Relaxed structures from a DFT study of a regular O atom near the interface of amorphous SiO2 on amorphous InGaZnO4 (model 2)

They can include metastable forms and reference structures, such as a clean host or a free molecule. Learned potentials proposed many of the starting structures, and made any amorphous part.

A reaction's end (Ga20HIn20O150Si35Zn20, charge +1), relaxed in r2SCAN:
246
Lattice="11 0 0 0 11 0 0 0 26.7144" pbc="T T T"
In 8.4 5.775 0.069
In -0.001 9.031 0.051
Zn 9.028 1.162 0.222
O 6.992 1.446 0.175
O 3.546 9.051 0.153
O 7.26 3.943 0.533
Zn 10.74 3.517 0.593
O 6.72 6.903 0.737
O 6.797 9.475 0.904
Zn 5.89 0.157 0.974
O 9.742 10.547 0.981
Ga 2.555 10.505 1.085
Zn 2.674 7.558 1.224
O 9.753 7.82 1.301
Zn 2.362 2.55 1.685
O 3.968 6.238 1.684
O 4.221 0.062 1.805
O 9.573 2.417 1.813
O 1.458 9.167 1.812
O 1.034 4.081 1.998
O 1.605 0.847 2.122
O 9.089 5.334 2.084
In 8.499 9.236 2.249
Zn 10.724 6.545 2.325
Zn 10.556 0.718 2.431
In 7.905 3.447 2.574
In 5.731 6.677 2.578
O 1.493 6.817 2.95
O 3.487 3.293 3.003
In 2.848 5.236 3.167
O 6.613 2.022 3.373
O 7.477 7.658 3.448
Ga 4.56 10.276 3.474
O 8.946 10.832 3.531
O 6.767 5.082 3.623
Ga 1.631 8.57 3.631
O 3.538 8.762 3.714
In 0.058 3.58 3.752
Ga 8.507 6.001 3.818
O 6.361 10.213 3.756
Zn 4.827 2.392 4.002
Zn 1.915 0.754 4.137
O 0.223 1.638 4.31
Ga 7.372 0.68 4.424
O 9.165 4.07 4.395
O 4.441 6.259 4.41
O 10.075 6.744 4.43
O 3.818 0.639 4.503
O 0.915 9.992 4.605
Zn 10.088 0.085 5.142
O 1.546 4.617 5.088
Zn 6.896 8.7 5.098
Ga 5.756 5.155 5.298
Ga 3.735 7.728 5.443
O 4.584 3.655 5.584
O 1.802 7.777 5.558
O 8.638 1.347 5.654
O 5.04 9.037 5.958
Ga 2.781 3.604 6.064
In 0.251 6.32 6.109
O 6.657 6.742 6.105
O 8.314 9.583 6.097
O 6.169 0.969 6.226
In 9.052 3.251 6.398
O 7.061 4.235 6.375
In 4.296 0.088 6.516
O 2.484 1.843 6.537
Ga 1.102 9.468 6.457
O 10.986 10.956 6.912
O 3.993 6.717 7.035
O 9.553 5.302 7.132
Zn 6.179 2.693 7.228
Zn 7.852 0.386 7.286
Ga 7.737 5.798 7.305
O 2.688 9.909 7.28
Ga 0.852 1.466 7.425
O 10.915 3.038 7.414
O 10.861 8.316 7.447
Zn 5.61 7.78 7.471
Ga 9.035 8.846 7.582
O 3.046 4.202 7.877
H 4.019 4.077 8.001
O 8.025 2.284 8.127
O 1.073 6.032 8.142
O 8.185 7.402 8.34
Ga 2.936 6.188 8.404
O 4.452 0.615 8.615
Zn 10.9 4.537 8.682
O 8.339 10.125 8.788
Zn 3.233 2.257 8.856
O 5.285 3.191 8.868
O 7.176 5.241 9.049
O 1.543 1.362 9.141
O 5.398 8.715 9.064
Ga 0.587 7.851 9.226
In 3.547 9.709 9.187
O 2.49 7.781 9.506
Ga 8.546 2.716 9.818
O 4.155 5.837 9.81
Ga 8.67 6.18 9.816
Ga 5.631 4.695 9.91
O 0.391 9.56 10.082
Zn 9.747 10.592 10.071
O 9.88 1.517 10.219
O 9.452 4.381 10.161
O 10.309 7.017 10.22
In 6.992 8.96 10.329
In 5.305 1.403 10.418
Ga 0.605 1.997 10.569
O 3.677 2.651 10.78
O 1.018 3.802 10.842
O 7.268 2.182 11.078
O 3.438 10.58 11.059
Ga 3.719 7.064 11.206
O 7.854 7.128 11.179
O 6.043 10.649 11.299
O 8.661 9.738 11.56
Ga 2.72 3.885 11.658
O 5.889 4.766 11.732
In 1.524 10.113 11.734
Zn 10.561 4.686 11.917
O 5.3 7.893 11.908
O 0.882 1.098 12.129
O 2.981 5.652 12.248
In 9.641 7.956 12.249
O 2.68 8.246 12.26
In 7.534 0.368 12.521
Zn 6.91 3.418 12.671
O 10.762 6.314 12.843
In 6.688 6.422 12.795
In 4.353 9.669 12.777
Zn 1.449 7.039 13.19
O 0.292 9.065 13.295
O 2.61 3.375 13.422
O 6.151 1.892 13.5
O 8.08 4.753 13.51
O 10.339 3.489 13.612
O 8.982 0.747 13.829
O 8.168 7.584 13.837
O 2.445 10.467 13.795
In 0.932 2.112 13.913
O 5.656 10.519 14.143
In 3.453 5.049 14.279
O 5.268 6.204 14.406
Si 1.129 9.851 14.483
Si 9.169 4.125 14.575
Si 5.608 1.023 14.77
O 0.166 0.076 14.984
Si 9.519 0.007 15.132
O 2.162 6.493 15.076
O 4.137 1.506 15.25
O 8.941 9.525 15.32
O 8.289 3.057 15.421
Si 8.158 8.126 15.362
O 4.014 8.235 15.586
O 1.636 2.492 15.747
O 9.837 5.056 15.742
Si 5.287 7.232 15.698
O 1.419 8.904 15.749
O 6.585 8.152 15.781
Si 2.514 7.762 16.05
O 6.602 1.176 16.051
Si 3.16 2.406 16.156
O 3.888 3.972 16.158
O 9.198 0.821 16.479
Si 7.991 1.889 16.494
O 8.861 7.272 16.519
O 5.078 6.225 16.949
Si 9.392 5.864 17.083
Si 4.651 4.746 17.434
O 2.555 7.52 17.628
O 3.17 1.944 17.687
O 5.923 3.899 17.861
O 8.228 5.095 17.903
O 7.991 2.449 18.004
O 10.559 6.182 18.156
O 0.749 0.782 18.415
Si 7.405 3.854 18.522
O 3.63 4.831 18.652
Si 2.016 1.771 18.802
Si 2.578 7.922 19.2
O 1.396 3.189 19.262
O 9.863 9.778 19.262
O 2.992 9.459 19.46
Si 10.854 0.052 19.571
Si 10.854 6.553 19.717
O 1.13 7.535 19.777
O 2.887 1.085 19.987
O 3.651 7.044 20.009
O 7.375 3.883 20.13
Si 3.792 5.452 20.152
O 9.927 1.138 20.361
O 9.685 7.428 20.44
O 0.119 5.15 20.504
Si 2.556 10.603 20.535
Si 9.287 8.991 20.608
O 0.959 10.503 20.636
Si 1.253 3.996 20.66
O 5.252 5.231 20.73
O 2.648 4.744 21.035
O 7.695 9.052 20.97
Si 6.496 4.453 21.37
Si 9.393 0.592 21.802
O 0.981 2.872 21.79
O 9.819 9.979 21.843
O 7.771 0.543 21.905
O 3.19 10.477 21.988
O 7.344 5.485 22.246
Si 7.24 10.016 22.227
O 5.888 3.246 22.255
O 5.649 9.877 22.323
O 10.039 1.516 22.955
Si 4.402 10.612 23.022
Si 0.462 2.267 23.184
O 4.875 1.108 23.39
O 9.62 4.985 23.401
O 8.825 7.405 23.369
Si 8.262 5.882 23.511
Si 5.319 2.632 23.615
O 7.839 9.731 23.719
O 1.39 1.22 24.028
O 3.969 3.376 24.187
O 0.476 3.479 24.241
O 0.943 6.01 24.282
Si 8.877 8.67 24.378
O 3.894 9.922 24.384
Si 10.781 4.898 24.494
O 6.469 2.811 24.76
O 3.22 7.352 24.814
O 10.315 9.181 24.834
O 7.55 5.634 24.913
Si 2.058 6.376 25.394
O 5.592 8.318 25.446
Si 4.011 8.661 25.37
Si 1.215 1.264 25.651
Si 3.475 3.529 25.714
O 8.177 8.179 25.795
O 2.756 4.96 25.922
O 10.237 4.916 26.048
O 10.798 1.828 26.206
O 2.393 2.36 26.256
O 1.542 10.801 26.255
Si 6.376 2.903 26.377
Si 6.748 8.248 26.539
O 1.305 7.147 26.602
O 4.769 3.183 26.679
